Relaxed structures from a DFT study of gaseous SnMe3(acac); name: (acetylacetonato)trimethyltin

They can include metastable forms and fragments. An ion may have rearranged or come apart. Learned potentials proposed many of the starting structures.

The neutral form of SnMe3(acac) (8 C, 16 H, 2 O and 1 Sn atoms, singlet), relaxed in ωB97X-D3(BJ):
27
pbc="F F F"
Sn -0.43 1.144 -0.874
C 0.733 2.046 -2.434
H 0.686 1.436 -3.348
H 1.787 2.139 -2.132
H 0.346 3.052 -2.667
C 0.004 2.201 0.916
H 0.426 3.192 0.697
H -0.903 2.309 1.528
H 0.742 1.622 1.493
C -2.387 0.901 -1.645
H -3.129 1.01 -0.843
H -2.473 -0.115 -2.058
H -2.585 1.629 -2.446
C 2.544 -1.986 -0.466
C 1.236 -1.331 -0.101
O 0.773 -0.546 -1.021
C 0.628 -1.612 1.113
C -0.681 -1.158 1.464
C -1.296 -1.634 2.763
O -1.365 -0.393 0.752
H 2.911 -2.657 0.321
H 3.295 -1.207 -0.668
H 2.408 -2.555 -1.399
H 1.142 -2.29 1.795
H -2.292 -2.053 2.555
H -0.68 -2.381 3.281
H -1.44 -0.763 3.422

The cation of SnMe3(acac) (8 C, 16 H, 2 O and 1 Sn atoms, charge +1, doublet), relaxed in ωB97X-D3(BJ):
27
pbc="F F F"
Sn 0.202 1.076 -0.627
C 1.475 0.795 -2.267
H 1.269 -0.191 -2.707
H 2.512 0.823 -1.903
H 1.325 1.576 -3.023
C -0.655 2.725 0.34
H -0.851 3.541 -0.367
H -1.597 2.407 0.808
H 0.043 3.065 1.118
C -1.784 1.396 -2.487
H -2.606 1.403 -1.765
H -1.575 0.466 -3.024
H -1.463 2.343 -2.93
C -1.83 -2.606 0.425
C -0.782 -1.538 0.495
O -0.957 -0.571 -0.358
C 0.266 -1.624 1.413
C 1.304 -0.689 1.575
C 2.369 -0.904 2.604
O 1.427 0.391 0.884
H -1.657 -3.407 1.153
H -1.845 -3.027 -0.592
H -2.817 -2.151 0.603
H 0.28 -2.496 2.065
H 2.371 -0.049 3.298
H 2.227 -1.835 3.165
H 3.35 -0.917 2.104

The anion of SnMe3(acac) (8 C, 16 H, 2 O and 1 Sn atoms, charge -1, doublet), relaxed in ωB97X-D3(BJ):
27
pbc="F F F"
Sn -0.454 0.936 -0.771
C 0.589 1.986 -2.397
H 0.517 1.412 -3.336
H 1.656 2.113 -2.154
H 0.14 2.983 -2.562
C 0.033 2.189 0.908
H 0.562 3.107 0.604
H -0.882 2.452 1.461
H 0.679 1.602 1.579
C -2.425 0.998 -1.645
H -3.192 0.924 -0.86
H -2.536 0.132 -2.317
H -2.568 1.918 -2.236
C 2.671 -2.011 -0.406
C 1.332 -1.4 -0.099
O 0.881 -0.586 -1.08
C 0.633 -1.673 1.084
C -0.645 -1.207 1.419
C -1.315 -1.584 2.716
O -1.374 -0.429 0.621
H 3.012 -2.672 0.408
H 3.44 -1.23 -0.567
H 2.63 -2.605 -1.34
H 1.133 -2.325 1.808
H -2.277 -2.096 2.522
H -0.684 -2.249 3.329
H -1.554 -0.682 3.311

The neutral form of SnMe2(acac) (7 C, 13 H, 2 O and 1 Sn atoms, doublet), relaxed in ωB97X-D3(BJ):
23
pbc="F F F"
Sn -1.081 0.238 -1.442
C -3.134 0.826 -0.962
H -3.589 0.098 -0.277
H -3.73 0.886 -1.885
H -3.086 1.813 -0.477
C -0.108 1.935 -2.305
H -0.005 2.709 -1.528
H -0.699 2.345 -3.138
H 0.891 1.658 -2.669
C -0.145 0.383 2.879
C 0.092 -0.023 1.446
O -0.629 0.611 0.593
C 1.041 -1.001 1.148
C 1.427 -1.362 -0.168
C 2.529 -2.379 -0.36
O 0.926 -0.879 -1.22
H 0.057 1.46 2.981
H -1.206 0.226 3.127
H 0.485 -0.176 3.584
H 1.562 -1.472 1.981
H 2.956 -2.728 0.589
H 3.322 -1.933 -0.98
H 2.124 -3.237 -0.919

The cation of SnMe2(acac) (7 C, 13 H, 2 O and 1 Sn atoms, charge +1, singlet), relaxed in ωB97X-D3(BJ):
23
pbc="F F F"
Sn -0.909 0.833 -1.072
C -2.86 0.105 -1.235
H -2.976 -0.743 -0.547
H -3.048 -0.226 -2.266
H -3.576 0.896 -0.972
C 0.092 2.407 -2.01
H -0.411 3.357 -1.778
H 0.092 2.253 -3.098
H 1.125 2.435 -1.64
C 0.318 0.606 3.062
C 0.235 0.234 1.616
O -0.529 1.01 0.91
C 0.944 -0.866 1.115
C 0.966 -1.32 -0.212
C 1.781 -2.512 -0.6
O 0.313 -0.778 -1.194
H 0.695 1.637 3.143
H -0.696 0.598 3.491
H 0.967 -0.072 3.63
H 1.546 -1.425 1.831
H 2.319 -2.945 0.251
H 2.497 -2.215 -1.382
H 1.115 -3.27 -1.043

The anion of SnMe2(acac) (7 C, 13 H, 2 O and 1 Sn atoms, charge -1, singlet), relaxed in ωB97X-D3(BJ):
23
pbc="F F F"
Sn -0.433 2.24 -0.175
C -0.397 1.863 -2.34
H 0.632 1.862 -2.737
H -0.968 2.646 -2.872
H -0.857 0.885 -2.558
C -2.544 1.608 0.015
H -2.644 0.557 -0.309
H -3.167 2.232 -0.652
H -2.943 1.704 1.039
C -0.247 0.104 2.428
C 0.437 -0.461 1.198
O 0.317 0.222 0.105
C 1.126 -1.657 1.303
C 1.841 -2.362 0.253
C 1.889 -1.778 -1.15
O 2.416 -3.435 0.476
H 0.124 1.125 2.615
H -1.329 0.183 2.239
H -0.078 -0.516 3.32
H 1.146 -2.153 2.277
H 0.872 -1.643 -1.548
H 2.472 -2.453 -1.793
H 2.334 -0.773 -1.135
